Relaxed surfaces of TbTc2 (P63/mmc)

Miller indices refer to the conventional cell with roughly a = 5.4 Å, c = 8.9 Å. A slab's termination, or an adsorbate's site, needn't be the most stable one. Unless it was free, the lattice is the bulk crystal's, which may come from another functional.

A (0001) slab with N added as an adsorbate (1 N, 8 Tb and 16 Tc atoms), relaxed in RPBE with the first 15 atoms held:
25
Lattice="5.4255 0 0 0 9.3972 0 0 0 24.2992" pbc="T T F"
Tb 2.713 7.683 6.932
Tc 0 9.34 6.896
Tb 0 3.214 7.013
Tc 1.46 0.842 8.597
Tc 3.966 0.842 8.597
Tc 0 7.6 8.573
Tc 2.713 3.211 8.692
Tc 1.366 5.433 8.697
Tc 4.059 5.433 8.697
Tb 0 3.138 10.346
Tb 2.713 7.814 10.299
Tc 0 0.035 10.728
Tc 2.713 4.664 11.071
Tb 2.713 1.561 11.454
Tb 0 6.281 11.5
Tc 5.41 1.44 13.09
Tc 4.042 3.909 13.136
Tc 1.384 8.574 13.108
Tc 4.121 8.661 13.095
Tc 1.087 3.755 13.15
Tc 2.659 6.445 13.171
Tb 2.679 1.513 14.782
Tc 2.7 4.752 15.037
Tb 5.337 6.285 15.062
N 3.706 5.354 16.342

A (0001) slab with N added as an adsorbate (1 N, 8 Tb and 16 Tc atoms), relaxed in RPBE with the first 15 atoms held:
25
Lattice="5.4255 0 0 0 9.3972 0 0 0 24.2992" pbc="T T F"
Tb 2.713 7.683 6.932
Tc 0 9.34 6.896
Tb 0 3.214 7.013
Tc 1.46 0.842 8.597
Tc 3.966 0.842 8.597
Tc 0 7.6 8.573
Tc 2.713 3.211 8.692
Tc 1.366 5.433 8.697
Tc 4.059 5.433 8.697
Tb 0 3.138 10.346
Tb 2.713 7.814 10.299
Tc 0 0.035 10.728
Tc 2.713 4.664 11.071
Tb 2.713 1.561 11.454
Tb 0 6.281 11.5
Tc 4.083 8.623 12.91
Tc 0.233 1.531 13.138
Tc 1.447 8.642 13.143
Tc 1.234 3.877 13.23
Tc 4.215 3.976 13.215
Tc 2.674 6.425 13.178
N 5.192 9.228 14.462
Tb 3.322 1.38 14.793
Tc 2.785 4.794 14.941
Tb 5.372 6.8 14.888

A (0001) slab (8 Tb and 16 Tc atoms), relaxed in RPBE with the first 15 atoms held:
24
Lattice="5.4255 0 0 0 9.3972 0 0 0 24.2992" pbc="T T F"
Tb 2.713 7.683 6.932
Tc 0 9.34 6.896
Tb 0 3.214 7.013
Tc 1.46 0.842 8.597
Tc 3.966 0.842 8.597
Tc 0 7.6 8.573
Tc 2.713 3.211 8.692
Tc 1.366 5.433 8.697
Tc 4.059 5.433 8.697
Tb 0 3.138 10.346
Tb 2.713 7.814 10.299
Tc 0 0.035 10.728
Tc 2.713 4.664 11.071
Tb 2.713 1.561 11.454
Tb 0 6.281 11.5
Tc 0.006 1.496 13.11
Tc 1.353 8.653 13.103
Tc 4.097 8.67 13.097
Tc 1.215 3.844 13.208
Tc 4.142 3.891 13.189
Tc 2.693 6.501 13.228
Tb 2.731 1.487 14.783
Tc 2.684 4.756 14.902
Tb 5.403 6.413 14.873

A (0001) slab with O added as an adsorbate (1 O, 8 Tb and 16 Tc atoms), relaxed in RPBE with the first 15 atoms held:
25
Lattice="5.4255 0 0 0 9.3972 0 0 0 24.2992" pbc="T T F"
Tb 2.713 7.683 6.932
Tc 0 9.34 6.896
Tb 0 3.214 7.013
Tc 1.46 0.842 8.597
Tc 3.966 0.842 8.597
Tc 0 7.6 8.573
Tc 2.713 3.211 8.692
Tc 1.366 5.433 8.697
Tc 4.059 5.433 8.697
Tb 0 3.138 10.346
Tb 2.713 7.814 10.299
Tc 0 0.035 10.728
Tc 2.713 4.664 11.071
Tb 2.713 1.561 11.454
Tb 0 6.281 11.5
Tc 0.028 1.495 13.112
Tc 1.473 8.528 13.11
Tc 4.219 8.726 13.074
Tc 1.141 3.773 13.153
Tc 4.055 3.909 13.164
Tc 2.67 6.421 13.179
Tb 2.707 1.523 14.778
Tc 2.805 4.78 15.024
Tb 5.416 6.287 15.026
O 3.907 5.453 16.376

A (0001) slab with O added as an adsorbate (1 O, 8 Tb and 16 Tc atoms), relaxed in RPBE with the first 15 atoms held:
25
Lattice="5.4255 0 0 0 9.3972 0 0 0 24.2992" pbc="T T F"
Tb 2.713 7.683 6.932
Tc 0 9.34 6.896
Tb 0 3.214 7.013
Tc 1.46 0.842 8.597
Tc 3.966 0.842 8.597
Tc 0 7.6 8.573
Tc 2.713 3.211 8.692
Tc 1.366 5.433 8.697
Tc 4.059 5.433 8.697
Tb 0 3.138 10.346
Tb 2.713 7.814 10.299
Tc 0 0.035 10.728
Tc 2.713 4.664 11.071
Tb 2.713 1.561 11.454
Tb 0 6.281 11.5
Tc 1.227 8.796 12.833
Tc 5.283 1.524 13.109
Tc 3.881 8.578 13.063
Tc 4.228 3.814 13.22
Tc 1.28 3.904 13.186
Tc 2.821 6.434 13.182
Tc 2.693 4.772 14.892
Tb 2.261 1.092 15.083
Tb 0.477 7.329 15.199
O 1.38 8.934 16.173

A (0001) slab with O added as an adsorbate (1 O, 8 Tb and 16 Tc atoms), relaxed in RPBE with the first 15 atoms held:
25
Lattice="5.4255 0 0 0 9.3972 0 0 0 24.2992" pbc="T T F"
Tb 2.713 7.683 6.932
Tc 0 9.34 6.896
Tb 0 3.214 7.013
Tc 1.46 0.842 8.597
Tc 3.966 0.842 8.597
Tc 0 7.6 8.573
Tc 2.713 3.211 8.692
Tc 1.366 5.433 8.697
Tc 4.059 5.433 8.697
Tb 0 3.138 10.346
Tb 2.713 7.814 10.299
Tc 0 0.035 10.728
Tc 2.713 4.664 11.071
Tb 2.713 1.561 11.454
Tb 0 6.281 11.5
Tc 0 1.424 13.097
Tc 1.349 8.601 13.118
Tc 4.077 8.601 13.118
Tc 1.233 3.875 13.169
Tc 4.192 3.875 13.169
Tc 2.713 6.422 13.174
Tb 2.713 1.491 14.776
Tc 2.713 4.761 15.022
Tb 0 6.34 14.963
O 2.713 5.516 16.637
